Relaxed structures from a DFT study of SiCl4 adsorbed on Ir(111)

They can include metastable forms and reference structures, such as a clean host or a free molecule. Learned potentials proposed many of the starting structures, and made any amorphous part.

A slab (Cl4Ir96Si), relaxed in rev-vdW-DF2 with the first 64 atoms held:
101
Lattice="10.9144 0 0 -5.4572 9.4522 0 0 0 30" pbc="T T F"
Ir 1.364 0.788 6
Ir 4.093 0.788 6
Ir 6.822 0.788 6
Ir 9.55 0.788 6
Ir 0 3.151 6
Ir 2.729 3.151 6
Ir 5.457 3.151 6
Ir 8.186 3.151 6
Ir -1.364 5.514 6
Ir 1.364 5.514 6
Ir 4.093 5.514 6
Ir 6.822 5.514 6
Ir -2.729 7.877 6
Ir 0 7.877 6
Ir 2.729 7.877 6
Ir 5.457 7.877 6
Ir 0 0 8.228
Ir 2.729 0 8.228
Ir 5.457 0 8.228
Ir 8.186 0 8.228
Ir -1.364 2.363 8.228
Ir 1.364 2.363 8.228
Ir 4.093 2.363 8.228
Ir 6.822 2.363 8.228
Ir -2.729 4.726 8.228
Ir 0 4.726 8.228
Ir 2.729 4.726 8.228
Ir 5.457 4.726 8.228
Ir -4.093 7.089 8.228
Ir -1.364 7.089 8.228
Ir 1.364 7.089 8.228
Ir 4.093 7.089 8.228
Ir 0 1.575 10.456
Ir 2.729 1.575 10.456
Ir 5.457 1.575 10.456
Ir 8.186 1.575 10.456
Ir -1.364 3.938 10.456
Ir 1.364 3.938 10.456
Ir 4.093 3.938 10.456
Ir 6.822 3.938 10.456
Ir -2.729 6.301 10.456
Ir 0 6.301 10.456
Ir 2.729 6.301 10.456
Ir 5.457 6.301 10.456
Ir -4.093 8.665 10.456
Ir -1.364 8.665 10.456
Ir 1.364 8.665 10.456
Ir 4.093 8.665 10.456
Ir 1.364 0.788 12.684
Ir 4.093 0.788 12.684
Ir 6.822 0.788 12.684
Ir 9.55 0.788 12.684
Ir 0 3.151 12.684
Ir 2.729 3.151 12.684
Ir 5.457 3.151 12.684
Ir 8.186 3.151 12.684
Ir -1.364 5.514 12.684
Ir 1.364 5.514 12.684
Ir 4.093 5.514 12.684
Ir 6.822 5.514 12.684
Ir -2.729 7.877 12.684
Ir 0 7.877 12.684
Ir 2.729 7.877 12.684
Ir 5.457 7.877 12.684
Ir -1.36 2.36 14.907
Ir 1.369 2.361 14.902
Ir 4.097 2.361 14.9
Ir 6.825 2.361 14.902
Ir -2.725 4.724 14.901
Ir 0.004 4.724 14.901
Ir 2.734 4.723 14.899
Ir 5.461 4.723 14.9
Ir -4.089 7.087 14.901
Ir -1.36 7.087 14.903
Ir 1.368 7.086 14.901
Ir 4.097 7.086 14.902
Ir -2.725 9.45 14.901
Ir 0.004 9.45 14.901
Ir -5.454 9.45 14.908
Ir 2.733 9.45 14.907
Ir 0.017 1.57 17.091
Ir 2.745 1.567 17.082
Ir 5.467 1.567 17.082
Ir 8.195 1.57 17.091
Ir -1.351 3.936 17.083
Ir 1.378 3.934 17.083
Ir 4.106 3.931 17.084
Ir 6.833 3.934 17.083
Ir -2.716 6.294 17.085
Ir 0.013 6.294 17.085
Ir 2.739 6.291 17.082
Ir 5.472 6.291 17.082
Ir -4.075 8.654 17.084
Ir -1.351 8.657 17.085
Ir 1.373 8.654 17.083
Ir 4.106 8.652 17.091
Cl 0.302 1.734 20.4
Cl 7.888 1.739 20.397
Cl 4.091 8.307 20.4
Si 9.55 0.776 21.084
Cl 9.548 0.777 23.117

A slab (Cl4Ir96Si), relaxed in rev-vdW-DF2 with the first 64 atoms held:
101
Lattice="10.9144 0 0 -5.4572 9.4522 0 0 0 30" pbc="T T F"
Ir 1.364 0.788 6
Ir 4.093 0.788 6
Ir 6.822 0.788 6
Ir 9.55 0.788 6
Ir 0 3.151 6
Ir 2.729 3.151 6
Ir 5.457 3.151 6
Ir 8.186 3.151 6
Ir -1.364 5.514 6
Ir 1.364 5.514 6
Ir 4.093 5.514 6
Ir 6.822 5.514 6
Ir -2.729 7.877 6
Ir 0 7.877 6
Ir 2.729 7.877 6
Ir 5.457 7.877 6
Ir 0 0 8.228
Ir 2.729 0 8.228
Ir 5.457 0 8.228
Ir 8.186 0 8.228
Ir -1.364 2.363 8.228
Ir 1.364 2.363 8.228
Ir 4.093 2.363 8.228
Ir 6.822 2.363 8.228
Ir -2.729 4.726 8.228
Ir 0 4.726 8.228
Ir 2.729 4.726 8.228
Ir 5.457 4.726 8.228
Ir -4.093 7.089 8.228
Ir -1.364 7.089 8.228
Ir 1.364 7.089 8.228
Ir 4.093 7.089 8.228
Ir 0 1.575 10.456
Ir 2.729 1.575 10.456
Ir 5.457 1.575 10.456
Ir 8.186 1.575 10.456
Ir -1.364 3.938 10.456
Ir 1.364 3.938 10.456
Ir 4.093 3.938 10.456
Ir 6.822 3.938 10.456
Ir -2.729 6.301 10.456
Ir 0 6.301 10.456
Ir 2.729 6.301 10.456
Ir 5.457 6.301 10.456
Ir -4.093 8.665 10.456
Ir -1.364 8.665 10.456
Ir 1.364 8.665 10.456
Ir 4.093 8.665 10.456
Ir 1.364 0.788 12.684
Ir 4.093 0.788 12.684
Ir 6.822 0.788 12.684
Ir 9.55 0.788 12.684
Ir 0 3.151 12.684
Ir 2.729 3.151 12.684
Ir 5.457 3.151 12.684
Ir 8.186 3.151 12.684
Ir -1.364 5.514 12.684
Ir 1.364 5.514 12.684
Ir 4.093 5.514 12.684
Ir 6.822 5.514 12.684
Ir -2.729 7.877 12.684
Ir 0 7.877 12.684
Ir 2.729 7.877 12.684
Ir 5.457 7.877 12.684
Ir -1.36 2.361 14.902
Ir 1.368 2.361 14.9
Ir 4.096 2.361 14.902
Ir 6.826 2.36 14.907
Ir -2.724 4.724 14.901
Ir 0.005 4.723 14.899
Ir 2.732 4.723 14.9
Ir 5.461 4.724 14.901
Ir -4.089 7.087 14.903
Ir -1.36 7.086 14.901
Ir 1.368 7.086 14.902
Ir 4.097 7.087 14.901
Ir -5.453 9.45 14.901
Ir -2.725 9.45 14.901
Ir 0.005 9.45 14.907
Ir 2.732 9.45 14.908
Ir 0.017 1.567 17.082
Ir 2.738 1.567 17.083
Ir 5.467 1.57 17.091
Ir 8.203 1.57 17.091
Ir -1.351 3.934 17.083
Ir 1.377 3.931 17.084
Ir 4.105 3.934 17.083
Ir 6.835 3.936 17.084
Ir -2.715 6.294 17.085
Ir 0.01 6.291 17.082
Ir 2.744 6.291 17.082
Ir 5.47 6.294 17.085
Ir -4.08 8.657 17.085
Ir -1.356 8.654 17.083
Ir 1.377 8.652 17.091
Ir 4.111 8.654 17.084
Cl 5.17 1.72 20.395
Cl 8.498 1.74 20.401
Cl 1.394 8.3 20.39
Si 6.838 0.768 21.081
Cl 6.835 0.762 23.113

A slab (Cl4Ir96Si), relaxed in rev-vdW-DF2 with the first 64 atoms held:
101
Lattice="10.9144 0 0 -5.4572 9.4522 0 0 0 30" pbc="T T F"
Ir 1.364 0.788 6
Ir 4.093 0.788 6
Ir 6.822 0.788 6
Ir 9.55 0.788 6
Ir 0 3.151 6
Ir 2.729 3.151 6
Ir 5.457 3.151 6
Ir 8.186 3.151 6
Ir -1.364 5.514 6
Ir 1.364 5.514 6
Ir 4.093 5.514 6
Ir 6.822 5.514 6
Ir -2.729 7.877 6
Ir 0 7.877 6
Ir 2.729 7.877 6
Ir 5.457 7.877 6
Ir 0 0 8.228
Ir 2.729 0 8.228
Ir 5.457 0 8.228
Ir 8.186 0 8.228
Ir -1.364 2.363 8.228
Ir 1.364 2.363 8.228
Ir 4.093 2.363 8.228
Ir 6.822 2.363 8.228
Ir -2.729 4.726 8.228
Ir 0 4.726 8.228
Ir 2.729 4.726 8.228
Ir 5.457 4.726 8.228
Ir -4.093 7.089 8.228
Ir -1.364 7.089 8.228
Ir 1.364 7.089 8.228
Ir 4.093 7.089 8.228
Ir 0 1.575 10.456
Ir 2.729 1.575 10.456
Ir 5.457 1.575 10.456
Ir 8.186 1.575 10.456
Ir -1.364 3.938 10.456
Ir 1.364 3.938 10.456
Ir 4.093 3.938 10.456
Ir 6.822 3.938 10.456
Ir -2.729 6.301 10.456
Ir 0 6.301 10.456
Ir 2.729 6.301 10.456
Ir 5.457 6.301 10.456
Ir -4.093 8.665 10.456
Ir -1.364 8.665 10.456
Ir 1.364 8.665 10.456
Ir 4.093 8.665 10.456
Ir 1.364 0.788 12.684
Ir 4.093 0.788 12.684
Ir 6.822 0.788 12.684
Ir 9.55 0.788 12.684
Ir 0 3.151 12.684
Ir 2.729 3.151 12.684
Ir 5.457 3.151 12.684
Ir 8.186 3.151 12.684
Ir -1.364 5.514 12.684
Ir 1.364 5.514 12.684
Ir 4.093 5.514 12.684
Ir 6.822 5.514 12.684
Ir -2.729 7.877 12.684
Ir 0 7.877 12.684
Ir 2.729 7.877 12.684
Ir 5.457 7.877 12.684
Ir -1.361 2.361 14.911
Ir 1.368 2.361 14.904
Ir 4.096 2.361 14.9
Ir 6.825 2.361 14.903
Ir -2.725 4.724 14.903
Ir 0.004 4.724 14.903
Ir 2.733 4.724 14.9
Ir 5.46 4.724 14.901
Ir -4.09 7.087 14.9
Ir -1.36 7.087 14.902
Ir 1.369 7.086 14.899
Ir 4.097 7.086 14.9
Ir -2.725 9.45 14.902
Ir 0.004 9.45 14.902
Ir 2.732 9.45 14.903
Ir -5.454 9.45 14.903
Ir 0.017 1.566 17.092
Ir 2.745 1.567 17.083
Ir 5.467 1.567 17.083
Ir 8.194 1.565 17.091
Ir -1.351 3.936 17.091
Ir 1.381 3.934 17.082
Ir 4.106 3.931 17.084
Ir 6.83 3.933 17.083
Ir -2.717 6.297 17.083
Ir 0.014 6.297 17.083
Ir 2.741 6.294 17.084
Ir 5.47 6.294 17.084
Ir -4.078 8.654 17.083
Ir -1.351 8.657 17.086
Ir 1.375 8.655 17.083
Ir 4.105 8.652 17.082
Cl 0.295 1.383 20.39
Cl 7.882 1.403 20.392
Cl -1.351 4.275 20.412
Si 9.552 2.349 21.083
Cl 9.553 2.332 23.115

A slab (Cl4Ir96Si), relaxed in rev-vdW-DF2 with the first 64 atoms held:
101
Lattice="10.9144 0 0 -5.4572 9.4522 0 0 0 30" pbc="T T F"
Ir 1.364 0.788 6
Ir 4.093 0.788 6
Ir 6.822 0.788 6
Ir 9.55 0.788 6
Ir 0 3.151 6
Ir 2.729 3.151 6
Ir 5.457 3.151 6
Ir 8.186 3.151 6
Ir -1.364 5.514 6
Ir 1.364 5.514 6
Ir 4.093 5.514 6
Ir 6.822 5.514 6
Ir -2.729 7.877 6
Ir 0 7.877 6
Ir 2.729 7.877 6
Ir 5.457 7.877 6
Ir 0 0 8.228
Ir 2.729 0 8.228
Ir 5.457 0 8.228
Ir 8.186 0 8.228
Ir -1.364 2.363 8.228
Ir 1.364 2.363 8.228
Ir 4.093 2.363 8.228
Ir 6.822 2.363 8.228
Ir -2.729 4.726 8.228
Ir 0 4.726 8.228
Ir 2.729 4.726 8.228
Ir 5.457 4.726 8.228
Ir -4.093 7.089 8.228
Ir -1.364 7.089 8.228
Ir 1.364 7.089 8.228
Ir 4.093 7.089 8.228
Ir 0 1.575 10.456
Ir 2.729 1.575 10.456
Ir 5.457 1.575 10.456
Ir 8.186 1.575 10.456
Ir -1.364 3.938 10.456
Ir 1.364 3.938 10.456
Ir 4.093 3.938 10.456
Ir 6.822 3.938 10.456
Ir -2.729 6.301 10.456
Ir 0 6.301 10.456
Ir 2.729 6.301 10.456
Ir 5.457 6.301 10.456
Ir -4.093 8.665 10.456
Ir -1.364 8.665 10.456
Ir 1.364 8.665 10.456
Ir 4.093 8.665 10.456
Ir 1.364 0.788 12.684
Ir 4.093 0.788 12.684
Ir 6.822 0.788 12.684
Ir 9.55 0.788 12.684
Ir 0 3.151 12.684
Ir 2.729 3.151 12.684
Ir 5.457 3.151 12.684
Ir 8.186 3.151 12.684
Ir -1.364 5.514 12.684
Ir 1.364 5.514 12.684
Ir 4.093 5.514 12.684
Ir 6.822 5.514 12.684
Ir -2.729 7.877 12.684
Ir 0 7.877 12.684
Ir 2.729 7.877 12.684
Ir 5.457 7.877 12.684
Ir -1.36 2.361 14.907
Ir 1.367 2.361 14.908
Ir 4.097 2.361 14.901
Ir 6.825 2.361 14.901
Ir -2.726 4.724 14.902
Ir 0.004 4.723 14.907
Ir 2.733 4.724 14.902
Ir 5.461 4.724 14.9
Ir -4.09 7.087 14.9
Ir -1.361 7.087 14.901
Ir 1.368 7.087 14.901
Ir 4.098 7.086 14.899
Ir -5.453 9.449 14.902
Ir -2.725 9.45 14.901
Ir 0.004 9.45 14.903
Ir 2.732 9.45 14.901
Ir 0.012 1.563 17.091
Ir 2.746 1.565 17.084
Ir 5.47 1.568 17.085
Ir 8.194 1.565 17.083
Ir -1.355 3.933 17.091
Ir 1.381 3.933 17.091
Ir 4.109 3.931 17.082
Ir 6.831 3.93 17.083
Ir -2.717 6.298 17.083
Ir 0.013 6.3 17.083
Ir 2.742 6.298 17.083
Ir 5.47 6.294 17.084
Ir -4.078 8.654 17.082
Ir -1.352 8.657 17.085
Ir 1.377 8.657 17.085
Ir 4.103 8.655 17.082
Cl 0.007 1.222 20.396
Cl -1.656 4.105 20.393
Cl 1.673 4.103 20.4
Si 0.007 3.143 21.081
Cl 0.001 3.144 23.114

A slab (Cl4Ir96Si), relaxed in rev-vdW-DF2 with the first 64 atoms held:
101
Lattice="10.9144 0 0 -5.4572 9.4522 0 0 0 30" pbc="T T F"
Ir 1.364 0.788 6
Ir 4.093 0.788 6
Ir 6.822 0.788 6
Ir 9.55 0.788 6
Ir 0 3.151 6
Ir 2.729 3.151 6
Ir 5.457 3.151 6
Ir 8.186 3.151 6
Ir -1.364 5.514 6
Ir 1.364 5.514 6
Ir 4.093 5.514 6
Ir 6.822 5.514 6
Ir -2.729 7.877 6
Ir 0 7.877 6
Ir 2.729 7.877 6
Ir 5.457 7.877 6
Ir 0 0 8.228
Ir 2.729 0 8.228
Ir 5.457 0 8.228
Ir 8.186 0 8.228
Ir -1.364 2.363 8.228
Ir 1.364 2.363 8.228
Ir 4.093 2.363 8.228
Ir 6.822 2.363 8.228
Ir -2.729 4.726 8.228
Ir 0 4.726 8.228
Ir 2.729 4.726 8.228
Ir 5.457 4.726 8.228
Ir -4.093 7.089 8.228
Ir -1.364 7.089 8.228
Ir 1.364 7.089 8.228
Ir 4.093 7.089 8.228
Ir 0 1.575 10.456
Ir 2.729 1.575 10.456
Ir 5.457 1.575 10.456
Ir 8.186 1.575 10.456
Ir -1.364 3.938 10.456
Ir 1.364 3.938 10.456
Ir 4.093 3.938 10.456
Ir 6.822 3.938 10.456
Ir -2.729 6.301 10.456
Ir 0 6.301 10.456
Ir 2.729 6.301 10.456
Ir 5.457 6.301 10.456
Ir -4.093 8.665 10.456
Ir -1.364 8.665 10.456
Ir 1.364 8.665 10.456
Ir 4.093 8.665 10.456
Ir 1.364 0.788 12.684
Ir 4.093 0.788 12.684
Ir 6.822 0.788 12.684
Ir 9.55 0.788 12.684
Ir 0 3.151 12.684
Ir 2.729 3.151 12.684
Ir 5.457 3.151 12.684
Ir 8.186 3.151 12.684
Ir -1.364 5.514 12.684
Ir 1.364 5.514 12.684
Ir 4.093 5.514 12.684
Ir 6.822 5.514 12.684
Ir -2.729 7.877 12.684
Ir 0 7.877 12.684
Ir 2.729 7.877 12.684
Ir 5.457 7.877 12.684
Ir -1.36 2.361 14.903
Ir 1.368 2.36 14.901
Ir 4.097 2.36 14.902
Ir 6.826 2.361 14.901
Ir -2.725 4.724 14.901
Ir 0.003 4.724 14.901
Ir 2.733 4.724 14.907
Ir 5.46 4.724 14.908
Ir -4.088 7.087 14.902
Ir -1.36 7.087 14.9
Ir 1.368 7.087 14.902
Ir 4.097 7.086 14.907
Ir -5.453 9.45 14.901
Ir -2.724 9.449 14.899
Ir 0.003 9.45 14.9
Ir 2.732 9.45 14.901
Ir 0.013 1.568 17.085
Ir 2.739 1.566 17.083
Ir 5.472 1.565 17.082
Ir 8.199 1.568 17.085
Ir -1.351 3.931 17.085
Ir 1.372 3.928 17.083
Ir 4.106 3.926 17.091
Ir 6.839 3.928 17.084
Ir -2.712 6.293 17.082
Ir 0.009 6.293 17.082
Ir 2.738 6.296 17.091
Ir 5.474 6.296 17.091
Ir -4.079 8.66 17.082
Ir -1.351 8.657 17.084
Ir 1.376 8.66 17.082
Ir 4.106 8.663 17.083
Cl 4.111 3.59 20.399
Cl 2.423 6.458 20.39
Cl 5.751 6.486 20.4
Si 4.093 5.512 21.081
Cl 4.086 5.516 23.114
